Relaxed structures from a DFT study of Ga2O3 (C2/m); β-gallia-type structure, axes b < c < a, β = 104°, in shear on (001) along [010]

They can include metastable forms, forms that only their symmetry keeps from distorting, and reference structures, such as a clean host or a free molecule. Many lattices were held, and may come from another functional.

The crystal (Ga2O3), relaxed in r2SCAN with its shear strain held at 1.4% and its other strains free:
{"group": "P-1", "cell": {"a": 3.045, "b": 5.818, "c": 6.32, "alpha": 103.18, "beta": 103.78, "gamma": 90.82}, "sites": [["Ga", "2i", 0.0885, 0.795, 0.1813], ["Ga", "2i", 0.3401, 0.6855, 0.6828], ["O", "2i", 0.1623, 0.1093, 0.329], ["O", "2i", 0.1739, 0.5633, 0.3466], ["O", "2i", 0.4987, 0.2561, 0.9924]]}

The crystal (Ga2O3), relaxed in r2SCAN with its shear strain held at 3.5% and its other strains free:
{"group": "P-1", "cell": {"a": 3.045, "b": 5.819, "c": 6.319, "alpha": 102.88, "beta": 103.55, "gamma": 92.04}, "sites": [["Ga", "2i", 0.0849, 0.7945, 0.1807], ["Ga", "2i", 0.3376, 0.6861, 0.6826], ["O", "2i", 0.1592, 0.1088, 0.3284], ["O", "2i", 0.1745, 0.5638, 0.3469], ["O", "2i", 0.4974, 0.7435, 0.0072]]}

The crystal (Ga2O3), relaxed in r2SCAN with its shear strain held at 7% and its other strains free:
{"group": "P-1", "cell": {"a": 3.047, "b": 5.823, "c": 6.326, "alpha": 102.38, "beta": 103.16, "gamma": 94.08}, "sites": [["Ga", "2i", 0.0768, 0.7924, 0.1786], ["Ga", "2i", 0.3314, 0.6882, 0.6817], ["O", "2i", 0.154, 0.1069, 0.3262], ["O", "2i", 0.1752, 0.5659, 0.3481], ["O", "2i", 0.4887, 0.742, 0.0056]]}

The crystal (Ga2O3), relaxed in r2SCAN with its shear strain held at 10.5% and its other strains free:
{"group": "P-1", "cell": {"a": 3.059, "b": 5.837, "c": 6.341, "alpha": 101.84, "beta": 102.89, "gamma": 96.09}, "sites": [["Ga", "2i", 0.0628, 0.7884, 0.1744], ["Ga", "2i", 0.3149, 0.6942, 0.6797], ["O", "2i", 0.1545, 0.1037, 0.3221], ["O", "2i", 0.1701, 0.5711, 0.3505], ["O", "2i", 0.4747, 0.7398, 0.0028]]}

The crystal (Ga2O3), relaxed in r2SCAN with its shear strain held at 14% and its other strains free:
{"group": "P-1", "cell": {"a": 3.103, "b": 5.884, "c": 6.383, "alpha": 101.33, "beta": 103.32, "gamma": 97.91}, "sites": [["Ga", "2i", 0.0387, 0.7827, 0.1668], ["Ga", "2i", 0.2738, 0.7058, 0.678], ["O", "2i", 0.1424, 0.5849, 0.3563], ["O", "2i", 0.1727, 0.1003, 0.3122], ["O", "2i", 0.449, 0.7363, 0.9998]]}

The crystal (Ga2O3), relaxed in r2SCAN with its shear strain held at 8.75% and its other strains free:
{"group": "P-1", "cell": {"a": 3.05, "b": 5.826, "c": 6.334, "alpha": 102.11, "beta": 102.98, "gamma": 95.1}, "sites": [["Ga", "2i", 0.0712, 0.7908, 0.1769], ["Ga", "2i", 0.3258, 0.6901, 0.6808], ["O", "2i", 0.1525, 0.1056, 0.3246], ["O", "2i", 0.1744, 0.5678, 0.349], ["O", "2i", 0.483, 0.741, 0.0043]]}

The crystal (Ga2O3), relaxed in r2SCAN with its shear strain held at 9.45% and its other strains free:
{"group": "P-1", "cell": {"a": 3.053, "b": 5.83, "c": 6.336, "alpha": 102.01, "beta": 102.93, "gamma": 95.5}, "sites": [["Ga", "2i", 0.0685, 0.79, 0.1761], ["Ga", "2i", 0.3224, 0.6914, 0.6804], ["O", "2i", 0.1527, 0.105, 0.3238], ["O", "2i", 0.1734, 0.5688, 0.3495], ["O", "2i", 0.4803, 0.7406, 0.0038]]}

The crystal (Ga2O3), relaxed in PBEsol with its shear strain held at 1.4% and its other strains free:
{"group": "P-1", "cell": {"a": 3.051, "b": 5.816, "c": 6.329, "alpha": 103.1, "beta": 103.78, "gamma": 90.82}, "sites": [["Ga", "2i", 0.0882, 0.7952, 0.1809], ["Ga", "2i", 0.3401, 0.6857, 0.6824], ["O", "2i", 0.1631, 0.1094, 0.3309], ["O", "2i", 0.174, 0.5626, 0.3465], ["O", "2i", 0.4988, 0.256, 0.9927]]}

The crystal (Ga2O3), relaxed in PBEsol with its shear strain held at 3.5% and its other strains free:
{"group": "P-1", "cell": {"a": 3.051, "b": 5.816, "c": 6.328, "alpha": 102.79, "beta": 103.55, "gamma": 92.04}, "sites": [["Ga", "2i", 0.0845, 0.7946, 0.1803], ["Ga", "2i", 0.3378, 0.6862, 0.6822], ["O", "2i", 0.1596, 0.1089, 0.3303], ["O", "2i", 0.1751, 0.5632, 0.3468], ["O", "2i", 0.497, 0.7436, 0.0069]]}

The crystal (Ga2O3), relaxed in PBEsol with its shear strain held at 7% and its other strains free:
{"group": "P-1", "cell": {"a": 3.052, "b": 5.819, "c": 6.337, "alpha": 102.27, "beta": 103.13, "gamma": 94.09}, "sites": [["Ga", "2i", 0.0762, 0.7927, 0.1782], ["Ga", "2i", 0.3325, 0.6881, 0.6814], ["O", "2i", 0.1535, 0.107, 0.328], ["O", "2i", 0.1766, 0.5651, 0.3479], ["O", "2i", 0.4884, 0.742, 0.0053]]}

The crystal (Ga2O3), relaxed in PBEsol with its shear strain held at 14% and its other strains free:
{"group": "P-1", "cell": {"a": 3.099, "b": 5.872, "c": 6.388, "alpha": 101.27, "beta": 103.06, "gamma": 97.98}, "sites": [["Ga", "2i", 0.0387, 0.7821, 0.1669], ["Ga", "2i", 0.2811, 0.7049, 0.6777], ["O", "2i", 0.1515, 0.582, 0.3555], ["O", "2i", 0.1671, 0.0996, 0.3146], ["O", "2i", 0.45, 0.7357, 0.9992]]}

The crystal (Ga2O3), relaxed in PBEsol with its shear strain held at 8.75% and its other strains free:
{"group": "P-1", "cell": {"a": 3.055, "b": 5.823, "c": 6.344, "alpha": 102.02, "beta": 102.94, "gamma": 95.11}, "sites": [["Ga", "2i", 0.0708, 0.7911, 0.1767], ["Ga", "2i", 0.3278, 0.6898, 0.6808], ["O", "2i", 0.1515, 0.1058, 0.3264], ["O", "2i", 0.1764, 0.5668, 0.3488], ["O", "2i", 0.4829, 0.741, 0.0042]]}

The crystal (Ga2O3), relaxed in PBEsol with its shear strain held at 12.25% and its other strains free:
{"group": "P-1", "cell": {"a": 3.074, "b": 5.845, "c": 6.363, "alpha": 101.53, "beta": 102.78, "gamma": 97.09}, "sites": [["Ga", "2i", 0.0527, 0.7855, 0.1712], ["Ga", "2i", 0.3048, 0.6982, 0.6786], ["O", "2i", 0.1556, 0.1016, 0.3204], ["O", "2i", 0.1675, 0.574, 0.3522], ["O", "2i", 0.4649, 0.7378, 0.0008]]}

The crystal (Ga2O3), relaxed in PBEsol with its shear strain held at 11.37% and its other strains free:
{"group": "P-1", "cell": {"a": 3.065, "b": 5.836, "c": 6.357, "alpha": 101.65, "beta": 102.75, "gamma": 96.61}, "sites": [["Ga", "2i", 0.0588, 0.7874, 0.1732], ["Ga", "2i", 0.314, 0.695, 0.6794], ["O", "2i", 0.1523, 0.103, 0.3225], ["O", "2i", 0.1721, 0.5713, 0.351], ["O", "2i", 0.471, 0.7387, 0.0019]]}

The crystal (Ga2O3), relaxed in PBEsol with its shear strain held at 10.5% and its other strains free:
{"group": "P-1", "cell": {"a": 3.06, "b": 5.831, "c": 6.352, "alpha": 101.79, "beta": 102.78, "gamma": 96.12}, "sites": [["Ga", "2i", 0.0636, 0.789, 0.1747], ["Ga", "2i", 0.3203, 0.6927, 0.68], ["O", "2i", 0.151, 0.1041, 0.3241], ["O", "2i", 0.1746, 0.5694, 0.3501], ["O", "2i", 0.4757, 0.7396, 0.0029]]}

The crystal (Ga2O3), relaxed in RPBE with its shear strain held at 1.4% and its other strains free:
{"group": "P-1", "cell": {"a": 3.111, "b": 5.931, "c": 6.489, "alpha": 103.07, "beta": 103.75, "gamma": 90.81}, "sites": [["Ga", "2i", 0.0871, 0.7946, 0.179], ["Ga", "2i", 0.3389, 0.6858, 0.6834], ["O", "2i", 0.1617, 0.1091, 0.3249], ["O", "2i", 0.1734, 0.5655, 0.348], ["O", "2i", 0.4987, 0.2571, 0.9916]]}

The crystal (Ga2O3), relaxed in RPBE with its shear strain held at 3.5% and its other strains free:
{"group": "P-1", "cell": {"a": 3.113, "b": 5.934, "c": 6.488, "alpha": 102.77, "beta": 103.57, "gamma": 92.02}, "sites": [["Ga", "2i", 0.0832, 0.7941, 0.1785], ["Ga", "2i", 0.3342, 0.6866, 0.6832], ["O", "2i", 0.1609, 0.1087, 0.3243], ["O", "2i", 0.172, 0.5662, 0.3483], ["O", "2i", 0.4966, 0.7427, 0.0081]]}

The crystal (Ga2O3), relaxed in RPBE with its shear strain held at 10.5% and its other strains free:
{"group": "P-1", "cell": {"a": 3.169, "b": 6.0, "c": 6.515, "alpha": 101.79, "beta": 103.89, "gamma": 95.83}, "sites": [["Ga", "2i", 0.052, 0.7872, 0.1697], ["Ga", "2i", 0.2775, 0.7024, 0.6801], ["O", "2i", 0.1377, 0.5831, 0.3556], ["O", "2i", 0.1816, 0.1039, 0.3131], ["O", "2i", 0.4618, 0.7393, 0.0039]]}

The crystal (Ga2O3), relaxed in RPBE with its shear strain held at 5.25% and its other strains free:
{"group": "P-1", "cell": {"a": 3.117, "b": 5.939, "c": 6.488, "alpha": 102.53, "beta": 103.45, "gamma": 93.02}, "sites": [["Ga", "2i", 0.0789, 0.7932, 0.1775], ["Ga", "2i", 0.3287, 0.688, 0.6827], ["O", "2i", 0.1607, 0.108, 0.3233], ["O", "2i", 0.1702, 0.5675, 0.349], ["O", "2i", 0.4918, 0.7422, 0.0074]]}

The crystal (Ga2O3), relaxed in RPBE with its shear strain held at 6.12% and its other strains free:
{"group": "P-1", "cell": {"a": 3.12, "b": 5.943, "c": 6.488, "alpha": 102.41, "beta": 103.41, "gamma": 93.52}, "sites": [["Ga", "2i", 0.0763, 0.7926, 0.1769], ["Ga", "2i", 0.3248, 0.6892, 0.6824], ["O", "2i", 0.1612, 0.1075, 0.3226], ["O", "2i", 0.1686, 0.5685, 0.3494], ["O", "2i", 0.4888, 0.7419, 0.007]]}

The crystal (Ga2O3), relaxed in RPBE with its shear strain held at 8.75% and its other strains free:
{"group": "P-1", "cell": {"a": 3.142, "b": 5.969, "c": 6.494, "alpha": 102.06, "beta": 103.5, "gamma": 94.96}, "sites": [["Ga", "2i", 0.0642, 0.7895, 0.1734], ["Ga", "2i", 0.3029, 0.6957, 0.6808], ["O", "2i", 0.1567, 0.5748, 0.3522], ["O", "2i", 0.1689, 0.1054, 0.3184], ["O", "2i", 0.4758, 0.7405, 0.0052]]}

The crystal (Ga2O3), relaxed in RPBE with its shear strain held at 7.88% and its other strains free:
{"group": "P-1", "cell": {"a": 3.131, "b": 5.957, "c": 6.491, "alpha": 102.17, "beta": 103.41, "gamma": 94.5}, "sites": [["Ga", "2i", 0.0693, 0.7907, 0.1749], ["Ga", "2i", 0.313, 0.6927, 0.6814], ["O", "2i", 0.1629, 0.5718, 0.3509], ["O", "2i", 0.1645, 0.1062, 0.3204], ["O", "2i", 0.4813, 0.741, 0.0059]]}

The crystal (Ga2O3), relaxed in RPBE with its shear strain held at 7.44% and its other strains free:
{"group": "P-1", "cell": {"a": 3.127, "b": 5.952, "c": 6.49, "alpha": 102.23, "beta": 103.39, "gamma": 94.26}, "sites": [["Ga", "2i", 0.0713, 0.7912, 0.1755], ["Ga", "2i", 0.3167, 0.6916, 0.6817], ["O", "2i", 0.1632, 0.1066, 0.3211], ["O", "2i", 0.1649, 0.5707, 0.3505], ["O", "2i", 0.4835, 0.7413, 0.0062]]}

The crystal (Ga2O3), relaxed in RPBE with its shear strain held at 7% and its other strains free:
{"group": "P-1", "cell": {"a": 3.124, "b": 5.948, "c": 6.49, "alpha": 102.29, "beta": 103.39, "gamma": 94.02}, "sites": [["Ga", "2i", 0.0731, 0.7917, 0.176], ["Ga", "2i", 0.32, 0.6906, 0.682], ["O", "2i", 0.1622, 0.1069, 0.3216], ["O", "2i", 0.1665, 0.5699, 0.3501], ["O", "2i", 0.4855, 0.7415, 0.0065]]}
